Relaxed structures: TaNb14Rh

One point defect at a time was put into TaNb14Rh: Nb vacancy (site 2 of 5); Nb vacancy (site 5 of 5); Rh-on-Nb antisite (site 5 of 5). The perfect cell has 32 atoms. Its lattice was held, and the atoms relaxed.

A neutral Nb vacancy (site 2 of 5) in TaNb14Rh (P4/mmm), 32-atom cell, relaxed in r2SCAN:
{"group": "I4/mmm", "cell": {"a": 9.281, "c": 13.105}, "sites": [["Nb", "2a", 0, 0, 0], ["Nb", "4c", 0, 0.5, 0], ["Nb", "8f", 0.25, 0.25, 0.25], ["Nb", "8h", 0.2461, 0.2461, 0], ["Nb", "16n", 0, 0.2391, 0.3771], ["Nb", "16n", 0, 0.2536, 0.1265], ["Rh", "4e", 0, 0, 0.2472], ["Ta", "4d", 0, 0.5, 0.25]]}

A neutral Nb vacancy (site 2 of 5) in TaNb14Rh (P4/mmm), 32-atom cell, relaxed in PBEsol:
{"group": "I4/mmm", "cell": {"a": 9.198, "c": 12.998}, "sites": [["Nb", "2a", 0, 0, 0], ["Nb", "4c", 0, 0.5, 0], ["Nb", "8f", 0.25, 0.25, 0.25], ["Nb", "8h", 0.2463, 0.2463, 0], ["Nb", "16n", 0, 0.2396, 0.3771], ["Nb", "16n", 0, 0.2536, 0.1262], ["Rh", "4e", 0, 0, 0.2463], ["Ta", "4d", 0, 0.5, 0.25]]}

A neutral Nb vacancy (site 5 of 5) in TaNb14Rh (P4/mmm), 32-atom cell, relaxed in r2SCAN:
31
Lattice="0 -6.5624 6.5527 6.5624 0 6.5527 -6.5624 0 6.5527" pbc="T T T"
Nb -0.047 -3.259 3.325
Nb -3.259 -0.047 3.325
Nb -1.651 -1.651 4.917
Nb 1.639 -1.635 4.909
Rh -3.259 -3.259 6.528
Ta -0.047 -0.047 6.532
Nb 3.296 -0.007 6.537
Ta 0.057 -6.506 6.612
Nb 0.087 -3.347 6.617
Nb -1.739 -4.908 8.175
Nb -4.908 -1.739 8.175
Nb -1.654 -1.654 8.187
Nb 1.666 -1.632 8.169
Nb 4.927 -1.635 8.198
Nb 0.086 -6.476 9.742
Nb 3.22 -3.343 9.743
Nb 3.222 -6.503 9.769
Nb -3.267 -3.267 9.834
Nb 0.06 -3.341 9.769
Nb -0.041 -0.041 9.87
Nb -4.897 -4.897 11.455
Nb -1.635 -4.924 11.462
Nb 4.913 -4.917 11.476
Nb -1.669 -1.669 11.502
Nb 1.645 -1.649 11.476
Nb 1.66 -4.903 11.561
Rh -3.253 -3.253 13.078
Nb -0.007 -3.267 13.09
Nb -3.347 -6.476 13.17
Nb -1.632 -4.896 14.721
Nb 1.623 -4.939 14.763

A neutral Nb vacancy (site 5 of 5) in TaNb14Rh (P4/mmm), 32-atom cell, relaxed in PBEsol:
31
Lattice="0 -6.5037 6.4988 6.5037 0 6.4988 -6.5037 0 6.4988" pbc="T T T"
Nb -0.043 -3.231 3.293
Nb -3.231 -0.043 3.293
Nb -1.636 -1.636 4.876
Nb 1.623 -1.623 4.869
Rh -3.233 -3.233 6.479
Ta -0.043 -0.043 6.478
Nb 3.266 -0.008 6.484
Ta 0.052 -6.452 6.553
Nb 0.081 -3.311 6.557
Nb -1.713 -4.864 8.11
Nb -4.864 -1.713 8.11
Nb -1.636 -1.636 8.123
Nb 1.646 -1.617 8.107
Nb 4.881 -1.622 8.131
Nb 3.201 -6.451 9.696
Nb 0.081 -6.423 9.667
Nb 0.052 -3.303 9.696
Nb 3.197 -3.307 9.668
Nb -3.239 -3.239 9.754
Nb -0.037 -0.037 9.785
Nb -4.858 -4.858 11.358
Nb -1.623 -4.88 11.368
Nb 4.872 -4.875 11.38
Nb -1.652 -1.652 11.404
Nb 1.629 -1.632 11.38
Nb 1.644 -4.86 11.453
Rh -3.229 -3.229 12.974
Nb -0.008 -3.238 12.983
Nb -3.311 -6.422 13.056
Nb -1.617 -4.857 14.606
Nb 1.609 -4.894 14.638

A neutral Rh-on-Nb antisite (site 5 of 5) in TaNb14Rh (P4/mmm), 32-atom cell, relaxed in r2SCAN:
32
Lattice="0 -6.5624 6.5527 6.5624 0 6.5527 -6.5624 0 6.5527" pbc="T T T"
Nb -1.643 -1.643 4.915
Nb 1.644 -1.639 4.91
Rh -3.258 -3.258 6.527
Ta 0.016 -6.546 6.563
Nb 0.033 -3.301 6.575
Ta -0.012 -0.012 6.557
Rh 1.588 -4.975 8.227
Nb -1.655 -4.904 8.177
Nb -4.904 -1.655 8.177
Nb -1.651 -1.651 8.19
Nb 1.658 -1.672 8.176
Nb 4.925 -1.637 8.194
Nb 0.004 -6.558 9.827
Nb 3.28 -6.554 9.822
Nb -3.279 -3.279 9.818
Nb 0.008 -3.282 9.822
Nb 3.259 -3.304 9.794
Nb 6.549 -3.284 9.84
Nb -0.01 -0.01 9.841
Nb 3.279 -0.013 9.84
Nb -4.902 -4.902 11.488
Nb -1.639 -4.919 11.463
Nb 1.658 -4.904 11.475
Nb 4.914 -4.914 11.476
Nb -1.659 -1.659 11.493
Nb 1.648 -1.648 11.476
Nb 3.284 -6.555 13.102
Nb -3.301 -6.53 13.128
Rh -3.259 -3.259 13.081
Nb 0.008 -3.278 13.102
Nb -1.672 -4.904 14.729
Nb 1.651 -4.911 14.731

A neutral Rh-on-Nb antisite (site 5 of 5) in TaNb14Rh (P4/mmm), 32-atom cell, relaxed in PBEsol:
32
Lattice="0 -6.5037 6.4988 6.5037 0 6.4988 -6.5037 0 6.4988" pbc="T T T"
Nb -1.629 -1.629 4.874
Nb 1.628 -1.626 4.87
Ta 0.014 -6.49 6.507
Nb 0.028 -3.269 6.518
Rh -3.232 -3.232 6.478
Ta -0.01 -0.01 6.5
Nb -1.633 -4.863 8.114
Nb 1.641 -1.657 8.11
Nb -4.863 -1.633 8.114
Nb -1.634 -1.634 8.125
Nb 4.88 -1.624 8.128
Rh 1.579 -4.925 8.157
Nb 0.003 -6.501 9.748
Nb 3.252 -6.496 9.741
Nb 0.007 -3.252 9.741
Nb 3.232 -3.272 9.718
Nb -3.25 -3.25 9.74
Nb 6.492 -3.252 9.758
Nb -0.008 -0.008 9.757
Nb 3.252 -0.012 9.758
Nb -4.86 -4.86 11.395
Nb -1.626 -4.876 11.369
Nb 1.64 -4.863 11.373
Nb 4.871 -4.872 11.379
Nb -1.64 -1.64 11.393
Nb 1.631 -1.632 11.379
Nb -3.269 -6.476 13.017
Nb 3.255 -6.498 12.994
Rh -3.232 -3.232 12.977
Nb 0.006 -3.249 12.994
Nb -1.657 -4.862 14.609
Nb 1.635 -4.869 14.612
